Relaxed crystal structures

BaSr4O5 (C2/m), relaxed in HSE06:
{"group": "C2/m", "cell": {"a": 12.279, "b": 3.693, "c": 9.082, "beta": 119.54}, "sites": [["Ba", "2a", 0, 0, 0], ["Sr", "4i", 0.1977, 0, 0.7964], ["Sr", "4i", 0.3987, 0, 0.5948], ["O", "2c", 0, 0, 0.5], ["O", "4i", 0.2038, 0, 0.3086], ["O", "4i", 0.3947, 0, 0.1078]]}

BaSr4O5 (R-3m), relaxed in HSE06:
{"group": "R-3m", "cell": {"a": 3.692, "c": 45.402}, "sites": [["Ba", "3a", 0, 0, 0], ["Sr", "6c", 0, 0, 0.1992], ["Sr", "6c", 0, 0, 0.4025], ["O", "6c", 0, 0, 0.1017], ["O", "6c", 0, 0, 0.2966], ["O", "3b", 0, 0, 0.5]]}
